Relaxed point defects in InAl3N4 (Cm)

Each is one defect in a periodic cell, named by the atoms that it adds and removes. Nearby atoms may have rearranged, and its site needn't be the most stable one. Unless it was free, the lattice is the bulk crystal's, which may come from another functional.

Mn in place of one In atom (Al27In8MnN36, atomic moments summing to 3.7 μB), relaxed in HSE06:
72
Lattice="0 -9.6072 0 9.1687 0 4.9334 -8.4925 -4.8036 4.9261" pbc="T T T"
N 1.777 -9.602 0.97
N 1.861 -6.407 1.005
N 1.859 -3.198 1.004
N -1.438 -9.608 1.408
N -1.503 -6.407 1.463
N -1.503 -3.199 1.465
Al -1.332 -11.192 2.463
Al 4.511 -9.605 2.48
Al -1.331 -8.021 2.462
Al 4.538 -6.412 2.48
Al -1.338 -4.803 2.475
Al 4.537 -3.192 2.479
Al 1.334 -9.607 2.837
Al -4.513 -11.207 2.864
Al -4.513 -8.008 2.862
Al 1.365 -6.41 2.866
Al -4.51 -4.805 2.864
Al 1.365 -3.198 2.866
N -5.493 -12.813 3.416
N 0.382 -11.214 3.437
N -5.497 -9.607 3.423
N 6.239 -9.609 3.415
N 0.382 -8.003 3.436
N -5.496 -6.403 3.417
N 6.29 -6.418 3.427
N 0.391 -4.804 3.424
N 6.287 -3.194 3.426
N -2.798 -11.203 3.612
N 3.045 -9.606 3.622
N -2.799 -8.008 3.61
N 3.078 -6.411 3.624
N -2.8 -4.802 3.618
N 3.077 -3.194 3.624
In -2.604 -12.804 4.924
In 3.273 -11.2 4.939
In -2.599 -9.605 4.924
In 3.273 -8.011 4.939
In -2.605 -6.407 4.924
In 3.296 -4.802 4.918
Al -5.763 -12.829 5.381
Al 0.15 -11.213 5.399
Al -5.739 -9.606 5.388
Al 6.072 -9.609 5.387
Al 0.15 -8.002 5.399
Al -5.765 -6.382 5.38
Al 6.043 -6.411 5.396
Al 0.155 -4.804 5.386
Al 6.043 -3.198 5.395
N 5.148 -11.203 5.937
N -0.738 -9.608 5.947
N 5.149 -8.014 5.936
N 5.154 -4.805 5.937
N -0.741 -12.816 5.953
N -0.742 -6.4 5.952
N -4.127 -12.811 6.385
N 1.764 -11.22 6.433
N -4.11 -9.605 6.399
N 1.764 -7.99 6.432
N -4.128 -6.398 6.384
N 1.783 -4.801 6.383
Al 1.937 -9.605 7.432
Al 1.941 -6.369 7.429
Al 1.946 -3.234 7.428
Al -1.247 -12.845 7.804
Al -1.237 -9.608 7.801
Al -1.25 -6.374 7.803
N 0.479 -12.956 8.606
N 0.473 -9.606 8.583
N 0.469 -6.257 8.605
Mn 0.67 -4.801 9.819
In 0.677 -11.258 9.854
In 0.674 -7.953 9.854

Mn in place of one In atom (Al27In8MnN36, charge -1, atomic moments summing to 4.5 μB), relaxed in HSE06:
72
Lattice="0 -9.6072 0 9.1687 0 4.9334 -8.4925 -4.8036 4.9261" pbc="T T T"
Mn 0.008 -9.607 0.015
N 1.865 -6.404 1.009
N 1.864 -3.205 1.009
N 1.849 -0.001 0.996
N -1.491 -9.606 1.456
N -1.508 -6.401 1.472
N -1.508 -3.203 1.471
Al -1.341 -11.185 2.458
Al 4.517 -9.606 2.474
Al -1.34 -8.026 2.457
Al 4.54 -6.407 2.48
Al -1.345 -4.802 2.477
Al 4.54 -3.197 2.481
Al 1.35 -9.608 2.826
Al -4.515 -11.211 2.861
Al -4.515 -8.005 2.861
Al 1.364 -6.41 2.862
Al -4.523 -4.804 2.867
Al 1.364 -3.198 2.862
N -5.495 -12.808 3.413
N 0.385 -11.213 3.432
N -5.496 -9.608 3.419
N 6.242 -9.608 3.409
N 0.385 -8.005 3.432
N -5.495 -6.408 3.414
N 6.274 -6.407 3.427
N 0.388 -4.805 3.424
N 6.273 -3.202 3.427
N -2.805 -11.209 3.618
N 3.058 -9.605 3.624
N -2.804 -8.002 3.617
N 3.076 -6.405 3.622
N -2.81 -4.801 3.619
N 3.076 -3.198 3.622
In -2.606 -12.806 4.928
In 3.282 -11.201 4.933
In -2.598 -9.606 4.921
In 3.282 -8.009 4.932
In -2.606 -6.404 4.927
In 3.287 -4.801 4.927
Al -5.765 -12.833 5.384
Al 0.156 -11.213 5.396
Al -5.743 -9.608 5.387
Al 6.081 -9.607 5.386
Al 0.156 -8.002 5.396
Al -5.765 -6.382 5.385
Al 6.045 -6.407 5.393
Al 0.154 -4.804 5.39
Al 6.044 -3.2 5.393
N 5.149 -11.207 5.935
N -0.738 -9.608 5.945
N 5.15 -8.008 5.935
N -0.744 -6.402 5.938
N 5.148 -4.804 5.94
N -0.744 -3.207 5.938
N -4.122 -12.803 6.388
N 1.776 -11.21 6.41
N -4.111 -9.606 6.393
N 1.777 -8 6.409
N -4.122 -6.408 6.388
N 1.778 -4.802 6.389
Al 1.914 -12.826 7.442
Al 1.928 -9.605 7.427
Al 1.914 -6.384 7.441
Al -1.223 -12.831 7.813
Al -1.229 -9.608 7.808
Al -1.223 -6.385 7.813
N 0.464 -12.853 8.568
N 0.475 -9.606 8.58
N 0.463 -6.359 8.566
In 0.675 -11.258 9.851
In 0.675 -7.954 9.851

Mn in place of one In atom (Al27In8MnN36, charge +4, atomic moments summing to 3.5 μB), relaxed in HSE06:
72
Lattice="0 -9.6072 0 9.1687 0 4.9334 -8.4925 -4.8036 4.9261" pbc="T T T"
In 0.001 -6.402 0.016
In 0.001 -3.201 0.017
N 1.855 -6.4 1.008
N 1.855 -3.208 1.009
N -1.321 -9.607 1.266
N -1.51 -6.398 1.467
N -1.509 -3.209 1.468
Al 4.534 -9.606 2.447
Al -1.28 -7.976 2.441
Al -1.281 -1.632 2.444
Al 4.561 -6.416 2.473
Al -1.321 -4.804 2.48
Al 4.561 -3.191 2.473
Al -4.537 -11.19 2.838
Al -4.541 -8.026 2.838
Al 1.256 -9.609 2.851
Al 1.345 -6.4 2.855
Al -4.516 -4.805 2.857
Al 1.347 -3.211 2.857
N -5.479 -12.806 3.413
N 0.38 -11.218 3.432
N -5.491 -9.608 3.43
N 6.231 -9.607 3.398
N 0.378 -7.999 3.431
N -5.481 -6.41 3.413
N 6.295 -6.424 3.43
N 0.392 -4.806 3.436
N 6.295 -3.183 3.429
N -2.779 -11.167 3.57
N 3.014 -9.605 3.563
N -2.782 -8.038 3.569
N 3.077 -6.412 3.62
N -2.795 -4.803 3.634
N 3.078 -3.191 3.622
In -2.59 -12.793 4.954
In 3.267 -11.196 4.966
In -2.579 -9.607 4.974
In 3.267 -8.016 4.966
In -2.59 -6.419 4.958
In 3.294 -4.804 4.96
Al -5.77 -12.771 5.334
Al 6.029 -9.607 5.321
Al -5.771 -6.444 5.335
Al 0.153 -11.212 5.416
Al -5.733 -9.607 5.389
Al 0.152 -8.001 5.416
Al 6.04 -6.405 5.388
Al 0.159 -4.803 5.398
Al 6.041 -3.202 5.388
N -6.891 -4.804 5.783
N 5.154 -11.186 5.925
N -0.729 -9.606 5.949
N 5.154 -8.028 5.925
N 5.149 -4.803 5.941
N -0.733 -12.812 5.986
N -0.733 -6.4 5.988
N -4.16 -12.819 6.364
N -4.105 -9.606 6.405
N -4.161 -6.393 6.366
N 1.778 -4.802 6.411
N 1.766 -11.231 6.453
N 1.766 -7.981 6.451
Al 1.943 -9.606 7.446
Al 1.975 -6.365 7.436
Al 1.977 -3.24 7.435
Al -1.273 -12.842 7.815
Al -1.241 -9.607 7.8
Al -1.274 -6.371 7.816
N 0.468 -9.605 8.57
N 0.501 -13.022 8.734
N 0.5 -6.188 8.736
Mn 0.662 -4.801 9.837
